Relaxed surfaces of SrRh2Ru2B4 (P-4)

Miller indices refer to the conventional cell with roughly a = 7.6 Å, c = 4.0 Å. A slab's termination, or an adsorbate's site, needn't be the most stable one. Unless it was free, the lattice is the bulk crystal's, which may come from another functional.

A (110) slab (32 B, 16 Rh, 16 Ru and 8 Sr atoms), relaxed in r2SCAN:
72
Lattice="7.9339 0 0 0 10.7239 0 0 0 26.1239" pbc="T T F"
Sr 1.866 0.054 7.729
Sr 0.084 5.437 7.732
B 7.509 2.566 8.545
B 3.476 2.669 8.631
B 2.428 7.949 8.634
B 6.427 8.05 8.725
Ru 5.518 2.795 9.056
Ru 1.508 2.888 9.06
Rh 0.474 8.243 9.073
Rh 4.399 8.186 9.064
B 5.517 4.658 10.038
B 4.415 10.066 10.025
Rh 3.517 1.276 10.176
Rh 7.527 1.264 10.198
B 1.533 4.663 10.18
Ru 2.406 6.625 10.212
Ru 6.382 6.646 10.224
B 0.457 10.044 10.21
B 5.523 0.729 10.431
Rh 3.54 4.048 10.516
B 4.401 6.037 10.483
Ru 2.435 9.385 10.545
Ru 6.382 9.417 10.49
Rh 7.486 4.044 10.585
B 0.42 6.024 10.647
B 1.575 0.661 10.693
Ru 5.509 2.497 11.703
Ru 1.553 2.488 11.758
Rh 0.43 7.807 11.822
Rh 4.382 7.789 11.801
B 6.366 8.323 12.345
B 3.518 2.907 12.375
B 7.483 2.884 12.386
B 2.402 8.304 12.392
Sr 4.038 0.008 13.011
Sr 5.954 5.36 13.035
Sr 1.987 5.364 13.088
Sr 0.071 10.715 13.113
B 6.369 2.42 13.732
B 3.516 7.84 13.738
B 7.485 7.817 13.749
B 2.399 2.401 13.779
Rh 0.415 2.934 14.323
Rh 4.397 2.917 14.302
Ru 1.542 8.227 14.421
Ru 5.52 8.236 14.366
B 5.542 10.063 15.431
B 4.387 4.7 15.477
Rh 3.519 6.68 15.539
Ru 2.415 1.307 15.634
Ru 6.402 1.339 15.578
B 0.434 4.687 15.64
Rh 7.507 6.676 15.608
B 1.556 9.995 15.693
B 4.424 0.68 15.914
Ru 2.415 4.078 15.9
Ru 6.373 4.099 15.912
B 5.5 6.06 15.944
Rh 7.484 9.448 15.948
Rh 3.56 9.46 15.926
B 0.448 0.657 16.099
B 1.55 6.066 16.085
Rh 0.432 2.537 17.06
Rh 4.441 2.481 17.051
Ru 5.475 7.835 17.064
Ru 1.551 7.929 17.068
B 2.46 2.674 17.399
B 6.395 2.775 17.49
B 7.443 8.055 17.493
B 3.542 8.158 17.579
Sr 4.051 5.287 18.392
Sr 5.833 10.669 18.395

A (110) slab (16 B, 8 Rh, 8 Ru and 4 Sr atoms), relaxed in r2SCAN with the first 16 atoms held:
36
Lattice="3.967 0 0 0 10.7239 0 0 0 25.0276" pbc="T T F"
Sr 1.983 0 10.657
Sr 0 5.362 10.657
B 3.526 2.455 11.316
B 2.405 7.767 11.346
Ru 1.554 2.865 11.966
Rh 0.426 8.253 11.961
Rh 3.541 1.304 13.127
B 1.562 4.673 13.062
B 0.441 10.065 13.112
Ru 2.413 6.671 13.153
Rh 3.541 4.058 13.548
Ru 2.413 9.415 13.522
B 1.562 0.689 13.613
B 0.441 6.021 13.563
Ru 1.554 2.497 14.71
Rh 0.426 7.833 14.714
Ru 2.407 1.303 7.879
B 0.445 4.733 7.894
Rh 3.574 6.647 7.898
B 1.583 10.096 7.908
B 0.415 0.665 8.23
Ru 2.425 4.041 8.173
B 1.624 6.012 8.29
Rh 3.555 9.465 8.253
Rh 0.414 2.447 9.375
Ru 1.587 7.825 9.364
B 2.39 2.954 9.944
B 3.559 8.276 9.965
B 3.545 2.938 15.307
B 2.397 8.353 15.315
Sr 3.913 0.029 16.172
Sr 2.047 5.43 16.179
B 2.382 2.573 16.577
B 3.558 7.927 16.614
Rh 0.401 2.892 17.164
Ru 1.597 8.251 17.171

A (100) slab (32 B, 16 Rh, 16 Ru and 8 Sr atoms), relaxed in r2SCAN:
72
Lattice="7.5829 0 0 0 7.9339 0 0 0 30.5659" pbc="T T F"
Sr 3.786 6.209 7.779
Rh 6.473 3.575 8.643
Rh 6.61 7.496 8.735
Ru 0.855 1.609 8.938
Ru 0.845 5.459 8.938
B 1.623 3.526 9.019
B 1.396 7.49 9.011
B 6.394 1.595 9.396
B 6.344 5.544 9.38
B 5.06 0.443 9.808
B 5.049 4.391 9.875
B 2.272 2.388 10.244
Rh 2.971 0.389 10.292
B 2.13 6.36 10.268
Rh 2.998 4.406 10.355
Ru 4.865 2.39 10.624
Ru 4.911 6.379 10.665
Sr 7.582 0.027 11.532
Sr 0.004 3.933 11.489
Ru 2.704 2.397 12.333
Ru 2.679 6.37 12.317
Rh 4.603 0.404 12.622
Rh 4.62 4.39 12.611
B 5.388 2.386 12.668
B 5.407 6.36 12.725
B 2.524 0.428 13.101
B 2.525 4.395 13.075
B 1.221 1.551 13.696
B 1.209 5.519 13.662
B 5.992 3.504 13.996
B 5.981 7.485 14.025
Ru 6.743 1.544 14.178
Ru 6.744 5.507 14.187
Rh 1.132 3.532 14.452
Rh 1.129 7.493 14.463
Sr 3.801 1.974 15.287
Sr 3.782 5.94 15.279
Rh 6.453 3.526 16.103
Rh 6.451 7.499 16.114
Ru 0.839 1.54 16.379
Ru 0.84 5.51 16.388
B 1.602 3.518 16.54
B 1.591 7.471 16.57
B 6.374 1.552 16.904
B 6.362 5.518 16.87
B 5.058 0.428 17.49
B 5.059 4.395 17.465
B 2.176 2.393 17.841
Rh 2.98 4.371 17.944
B 2.195 6.353 17.898
Rh 2.963 0.423 17.955
Ru 4.904 2.403 18.249
Ru 4.879 6.364 18.233
Sr 0.001 3.994 19.034
Sr 7.579 7.9 19.077
Ru 2.672 2.412 19.901
Ru 2.718 6.357 19.942
Rh 4.585 0.439 20.211
B 5.453 2.393 20.298
Rh 4.612 4.356 20.274
B 5.311 6.355 20.322
B 2.534 0.424 20.691
B 2.523 4.41 20.758
B 1.239 1.577 21.186
B 1.189 5.562 21.17
B 5.96 7.493 21.547
Ru 6.738 1.492 21.628
B 6.187 3.523 21.555
Ru 6.728 5.576 21.628
Rh 0.973 3.529 21.831
Rh 1.11 7.542 21.923
Sr 3.797 2.243 22.787

A (310) slab (40 B, 20 Rh, 20 Ru and 10 Sr atoms), relaxed in r2SCAN:
90
Lattice="3.967 0 0 0 23.9793 0 0 0 26.4119" pbc="T T F"
B 0.445 3.061 8.014
B 3.534 6.729 8.01
Ru 2.417 2.406 8.093
B 1.553 15.002 8.078
B 2.437 18.743 8.094
Sr 3.792 9.599 8.193
Rh 3.527 14.367 8.188
Sr 2.07 21.658 8.216
Rh 0.4 0.498 8.453
Ru 1.555 6.726 8.536
Ru 1.56 12.459 8.461
Rh 0.444 18.777 8.529
Rh 3.551 4.821 8.848
B 0.437 16.149 8.842
Ru 2.424 16.824 8.84
B 1.579 4.119 8.92
B 2.355 0.652 9.201
B 3.55 12.538 9.174
B 3.524 23.476 10.032
B 2.399 11.46 10.058
B 1.565 7.963 10.169
B 0.452 19.935 10.26
Rh 3.545 7.149 10.428
Ru 2.426 19.146 10.36
Sr 0.028 2.41 10.831
Ru 1.558 5.224 10.778
Rh 0.428 17.151 10.787
Ru 1.56 23.551 10.847
Rh 0.421 11.6 10.866
Sr 1.953 14.395 10.864
Rh 3.54 21.653 11.147
B 0.44 8.92 11.245
Ru 2.414 9.663 11.169
B 1.564 20.912 11.307
B 3.539 5.313 11.536
B 2.408 17.344 11.512
B 2.408 4.243 12.495
B 3.526 16.299 12.517
B 1.572 0.711 12.635
B 0.438 12.694 12.725
Ru 2.41 11.929 12.79
Rh 3.552 23.917 12.799
Rh 0.427 9.983 13.115
Ru 1.562 21.989 13.118
Sr 1.92 7.194 13.206
Sr 0.036 19.183 13.206
Rh 0.427 4.405 13.297
Ru 1.562 16.378 13.294
Ru 2.41 2.459 13.622
Rh 3.552 14.45 13.613
B 0.438 1.693 13.687
B 1.572 13.677 13.777
B 2.408 10.144 13.917
B 3.526 22.068 13.895
B 3.539 9.074 14.876
B 2.408 21.023 14.9
B 1.564 17.455 15.105
Ru 2.414 4.725 15.243
B 0.44 5.468 15.167
Rh 3.54 16.714 15.265
Rh 0.421 2.788 15.546
Sr 1.953 23.972 15.548
Ru 1.558 9.164 15.634
Sr 0.028 11.977 15.581
Ru 1.56 14.816 15.565
Rh 0.428 21.216 15.625
Rh 3.545 7.239 15.984
Ru 2.426 19.221 16.052
B 1.565 6.424 16.243
B 0.452 18.432 16.151
B 2.399 2.927 16.354
B 3.524 14.89 16.38
B 3.55 1.85 17.238
B 2.355 13.736 17.211
B 1.579 10.269 17.492
Rh 3.551 9.566 17.564
Ru 2.424 21.543 17.572
B 0.437 22.218 17.57
Ru 1.555 7.661 17.876
Rh 0.444 19.59 17.883
Ru 1.56 1.928 17.951
Rh 0.4 13.89 17.959
Rh 3.527 0.02 18.224
Sr 3.792 4.789 18.219
Sr 2.07 16.709 18.196
Ru 2.417 11.982 18.319
B 2.437 19.624 18.318
B 1.553 23.365 18.334
B 3.534 7.658 18.402
B 0.445 11.326 18.398

A (130) slab (40 B, 20 Rh, 20 Ru and 10 Sr atoms), relaxed in r2SCAN:
90
Lattice="3.967 0 0 0 23.9793 0 0 0 26.5345" pbc="T T F"
Ru 1.564 9.448 7.849
Rh 0.407 21.484 7.921
B 0.447 5.104 8.109
B 1.513 17.15 8.167
Sr 1.877 2.367 8.403
Ru 2.42 5.582 8.416
B 3.559 9.052 8.412
Sr 0.208 14.367 8.394
Rh 3.502 17.533 8.451
B 3.524 19.669 8.521
B 2.373 21.032 8.455
B 2.407 7.691 8.609
Rh 3.547 11.12 8.731
Ru 2.404 23.145 8.73
B 1.572 11.665 8.975
B 0.424 23.756 8.955
Ru 1.544 19.255 9.188
Rh 0.416 7.316 9.254
Rh 0.425 4.669 10.135
Ru 1.552 16.678 10.164
B 0.453 12.111 10.333
B 1.565 0.049 10.387
Rh 3.55 0.798 10.684
Ru 2.423 12.756 10.679
B 3.53 16.276 10.744
B 2.405 4.318 10.779
B 3.525 2.895 10.938
Sr 1.957 9.563 10.922
B 2.407 14.841 10.864
Sr 3.948 21.558 10.909
Ru 2.411 6.443 10.989
Rh 3.556 18.414 11.076
B 1.578 19.108 11.345
B 0.431 7.083 11.397
Ru 1.553 2.512 11.6
Rh 0.426 14.496 11.596
Rh 0.433 11.856 12.472
Ru 1.559 23.867 12.501
B 1.558 7.226 12.826
B 0.455 19.273 12.794
Rh 3.537 7.957 13.165
B 2.409 11.522 13.201
Ru 2.417 19.945 13.205
B 3.535 23.475 13.18
Sr 3.916 4.796 13.267
Ru 2.417 13.627 13.33
Sr 1.981 16.786 13.267
B 2.409 22.049 13.334
Rh 3.537 1.635 13.37
B 3.535 10.096 13.355
B 1.558 2.366 13.709
B 0.455 14.298 13.74
Ru 1.559 9.704 14.034
Rh 0.433 21.715 14.063
Ru 1.553 7.08 14.935
Rh 0.426 19.075 14.939
B 0.431 2.508 15.138
B 1.578 14.463 15.189
Ru 2.411 3.149 15.545
Rh 3.556 15.157 15.459
Sr 1.957 0.029 15.613
B 3.525 6.696 15.597
Sr 3.948 12.013 15.626
B 2.407 18.731 15.671
B 2.405 5.274 15.755
B 3.53 17.295 15.791
Rh 3.55 8.793 15.851
Ru 2.423 20.815 15.855
B 1.565 9.543 16.147
B 0.453 21.46 16.201
Rh 0.425 4.922 16.399
Ru 1.552 16.893 16.371
Rh 0.416 2.276 17.28
Ru 1.544 14.316 17.346
B 0.424 9.816 17.579
B 1.572 21.906 17.559
Ru 2.404 10.426 17.805
Rh 3.547 22.451 17.803
B 2.407 1.901 17.926
B 3.524 13.902 18.013
B 3.559 0.539 18.122
Ru 2.42 4.009 18.119
Sr 1.877 7.225 18.132
B 2.373 12.539 18.079
Rh 3.502 16.038 18.083
Sr 0.208 19.204 18.141
B 0.447 4.487 18.426
B 1.513 16.421 18.367
Rh 0.407 12.087 18.613
Ru 1.564 0.144 18.686
